Relaxed surfaces of VHfO3 (R-3)

Miller indices refer to the conventional cell with roughly a = 5.4 Å, c = 14.3 Å. A slab's termination, or an adsorbate's site, needn't be the most stable one. Unless it was free, the lattice is the bulk crystal's, which may come from another functional.

A (0001) slab (8 Hf, 24 O and 8 V atoms), relaxed in r2SCAN+U:
40
Lattice="5.3534 0 0 -2.6767 4.6362 0 0 0 33.6587" pbc="T T F"
V 0 3.091 7.974
O 3.676 0.041 8.543
O 0.874 1.432 8.543
O 3.48 3.163 8.543
Hf 2.677 1.545 9.438
Hf 0 0 9.87
O 1.79 0.177 10.842
O 4.305 1.461 10.842
O 1.936 2.998 10.842
V 0 3.091 11.848
V 2.677 1.545 12.292
O 0.763 1.682 13.294
O -1.601 3.134 13.294
O 0.838 4.456 13.294
Hf 0 0 14.116
Hf 0 3.091 14.774
O -0.753 1.411 15.604
O 1.831 3.278 15.604
O -1.078 4.583 15.604
V 2.677 1.545 16.613
V 0 0 17.048
O 3.43 0.134 18.057
O 1.078 1.599 18.057
O 3.522 2.903 18.057
Hf 0 3.091 18.887
Hf 2.677 1.545 19.545
O -0.838 1.726 20.367
O 1.601 3.047 20.367
O -0.763 4.499 20.367
V 0 0 21.369
V 0 3.091 21.813
O 3.725 0.084 22.819
O 0.887 1.368 22.819
O 3.418 3.184 22.819
Hf 2.677 1.545 23.791
Hf 0 0 24.223
O 1.802 0.113 25.118
O 4.355 1.504 25.118
O 1.873 3.019 25.118
V 0 3.091 25.687

A (10-14) slab (16 Hf, 48 O and 16 V atoms), relaxed in r2SCAN+U:
80
Lattice="5.3534 0 0 0 15.6209 0 0 0 26.2148" pbc="T T F"
O 1.581 1.726 7.593
O 1.581 9.537 7.593
O 4.533 2.834 8.349
O 4.533 10.644 8.349
O 0.672 6.745 8.449
O 0.672 14.556 8.449
Hf 0.14 0.846 8.637
Hf 0.14 8.657 8.637
V 0.033 4.717 8.751
V 0.033 12.528 8.751
Hf 2.729 2.41 9.004
Hf 2.729 10.22 9.004
O 3.53 0.458 9.34
V 2.537 6.403 9.263
O 3.53 8.268 9.34
V 2.537 14.213 9.263
O 1.948 4.31 9.398
O 1.948 12.121 9.398
O 1.075 1.456 10.258
O 4.237 5.442 10.328
O 1.075 9.266 10.258
O 4.237 13.253 10.328
O 3.423 2.621 11.128
O 3.423 10.431 11.128
O 1.852 6.445 11.204
O 1.852 14.256 11.204
V 2.698 0.637 11.384
V 2.698 8.448 11.384
Hf 2.672 4.44 11.472
Hf 2.672 12.251 11.472
Hf 5.338 6.083 11.91
Hf 5.338 13.894 11.91
V 5.348 2.11 12.002
V 5.348 9.92 12.002
O 0.828 4.095 12.217
O 0.828 11.905 12.217
O 4.608 0.112 12.276
O 4.608 7.923 12.276
O 3.748 5.121 13.041
O 3.748 12.931 13.041
O 1.605 1.275 13.174
O 1.605 9.085 13.174
O 0.746 6.283 13.938
O 0.746 14.093 13.938
O 4.525 2.3 13.998
O 4.525 10.111 13.998
V 0.006 4.286 14.212
V 0.006 12.096 14.212
Hf 0.016 0.312 14.305
Hf 0.016 8.122 14.305
Hf 2.682 1.955 14.743
Hf 2.682 9.765 14.743
V 2.656 5.758 14.831
V 2.656 13.568 14.831
O 3.501 7.76 15.011
O 3.501 15.571 15.011
O 1.93 3.774 15.087
O 1.93 11.585 15.087
O 1.117 0.953 15.887
O 1.117 8.763 15.887
O 4.278 4.939 15.957
O 4.278 12.75 15.957
O 3.406 2.085 16.817
O 3.406 9.895 16.817
O 1.823 5.937 16.875
O 1.823 13.748 16.875
V 2.817 7.803 16.951
V 2.817 15.613 16.951
Hf 2.624 3.985 17.211
Hf 2.624 11.796 17.211
V 5.321 1.678 17.464
V 5.321 9.488 17.464
Hf 5.213 5.549 17.577
Hf 5.213 13.359 17.577
O 4.681 7.46 17.766
O 4.681 15.271 17.766
O 0.82 3.561 17.866
O 0.82 11.372 17.866
O 3.772 4.669 18.622
O 3.772 12.479 18.622

A (01-12) slab (12 Hf, 36 O and 12 V atoms), relaxed in r2SCAN+U:
60
Lattice="5.3534 0 0 0 11.3743 0 0 0 25.1953" pbc="T T F"
O 4.566 3.002 7.522
O 4.566 8.689 7.522
O 3.59 0.186 7.648
O 3.59 5.873 7.648
Hf 5.223 1.201 7.974
V 2.815 3.962 8.02
Hf 5.223 6.888 7.974
V 2.815 9.65 8.02
O 1.105 5.272 8.589
O 1.105 10.96 8.589
O 1.634 2.303 8.681
O 1.634 7.99 8.681
V 0.026 3.579 9.422
V 0.026 9.266 9.422
Hf 2.618 0.735 9.476
Hf 2.618 6.422 9.476
O 4.523 1.553 9.835
O 4.523 7.24 9.835
O 3.443 4.435 9.941
O 3.443 10.123 9.941
O 1.92 0.57 11.378
O 1.92 6.257 11.378
O 0.851 3.45 11.461
O 0.851 9.137 11.461
V 0.009 1.492 11.84
Hf 2.675 4.254 11.791
V 0.009 7.179 11.84
Hf 2.675 9.941 11.791
O 3.755 2.733 12.566
O 4.275 5.473 12.629
O 3.755 8.421 12.566
O 4.275 11.16 12.629
V 2.667 1.028 13.355
Hf 0.001 3.953 13.404
V 2.667 6.715 13.355
Hf 0.001 9.64 13.404
O 1.826 4.757 13.734
O 1.826 10.444 13.734
O 0.757 1.949 13.817
O 0.757 7.637 13.817
O 4.587 3.771 15.254
O 4.587 9.459 15.254
O 3.508 0.967 15.361
O 3.508 6.654 15.361
Hf 0.059 1.784 15.72
Hf 0.059 7.472 15.72
V 2.651 4.628 15.774
V 2.651 10.315 15.774
O 1.042 0.216 16.514
O 1.042 5.904 16.514
O 1.571 2.934 16.606
O 1.571 8.622 16.606
Hf 2.807 1.319 17.221
V 5.215 4.244 17.176
Hf 2.808 7.006 17.221
V 5.215 9.932 17.176
O 4.44 2.334 17.547
O 4.44 8.021 17.547
O 3.464 5.205 17.673
O 3.464 10.892 17.673

A (01-15) slab (20 Hf, 60 O and 20 V atoms), relaxed in r2SCAN+U:
100
Lattice="5.3534 0 0 0 18.1656 0 0 0 26.8579" pbc="T T F"
O 2.961 1.118 7.418
O 0.284 10.201 7.418
O 1.671 4.584 7.785
O 4.348 13.667 7.785
V 2.596 6.31 8.122
V 5.273 15.393 8.122
Hf 2.704 2.908 8.2
Hf 0.027 11.99 8.2
O 3.57 8.167 8.513
O 0.894 17.25 8.513
O 4.449 3.475 8.741
O 1.773 12.558 8.741
O 1.062 7.263 9.041
Hf 5.299 9.005 8.962
O 3.739 16.346 9.041
Hf 2.622 18.088 8.962
V 0.109 5.243 9.099
V 2.786 14.326 9.099
O 1.872 1.91 9.687
O 4.548 10.993 9.687
O 3.464 5.95 9.938
O 0.787 15.033 9.938
O 4.254 0.624 10.3
O 1.577 9.707 10.3
V 5.312 2.52 10.431
Hf 2.688 8.031 10.406
V 2.635 11.603 10.431
Hf 0.011 17.114 10.407
O 0.84 4.433 10.91
O 3.517 13.516 10.91
O 4.495 8.622 11.039
O 1.818 17.705 11.039
V 2.681 1.411 11.584
O 3.728 3.321 11.645
Hf 2.673 5.047 11.56
V 0.005 10.494 11.584
O 1.051 12.404 11.645
Hf 5.349 14.13 11.56
O 1.927 7.017 12.017
O 4.604 16.099 12.016
O 0.758 2.074 12.378
O 3.434 11.157 12.378
O 4.274 5.769 12.827
V 0.005 7.65 12.818
O 1.597 14.851 12.827
V 2.682 16.733 12.818
Hf 5.341 4.051 12.898
Hf 2.664 13.134 12.898
O 3.547 0.467 13.338
O 0.87 9.55 13.338
O 1.807 4.672 13.52
O 4.483 13.755 13.52
Hf 0.013 1.087 13.96
V 2.672 6.572 14.04
O 3.756 8.453 14.031
Hf 2.689 10.17 13.96
V 5.348 15.654 14.04
O 1.079 17.536 14.031
O 4.596 3.065 14.48
O 1.919 12.148 14.48
O 0.75 7.205 14.841
O 3.427 16.288 14.841
O 1.625 1.817 15.213
O 4.302 10.9 15.213
Hf 2.681 0.092 15.298
V 2.672 3.727 15.274
Hf 0.004 9.174 15.298
V 5.349 12.81 15.274
O 3.535 5.599 15.819
O 0.859 14.682 15.819
O 4.513 0.705 15.948
O 1.837 9.788 15.948
V 0.041 2.618 16.427
V 2.718 11.701 16.427
Hf 5.342 6.191 16.451
Hf 2.665 15.274 16.451
O 1.099 4.515 16.558
O 3.776 13.597 16.558
O 4.566 8.271 16.92
O 1.89 17.354 16.92
O 3.482 3.229 17.171
O 0.805 12.312 17.171
O 1.614 6.958 17.817
V 2.567 8.978 17.759
O 4.291 16.041 17.817
V 5.244 18.061 17.759
Hf 2.731 5.216 17.896
Hf 0.055 14.299 17.896
O 0.904 1.664 18.117
O 3.581 10.746 18.117
O 4.46 6.054 18.345
O 1.783 15.137 18.345
Hf 2.65 2.231 18.658
V 0.081 7.912 18.736
Hf 5.327 11.314 18.658
V 2.757 16.994 18.736
O 3.682 0.554 19.073
O 1.006 9.637 19.073
O 2.392 4.021 19.44
O 5.069 13.103 19.44
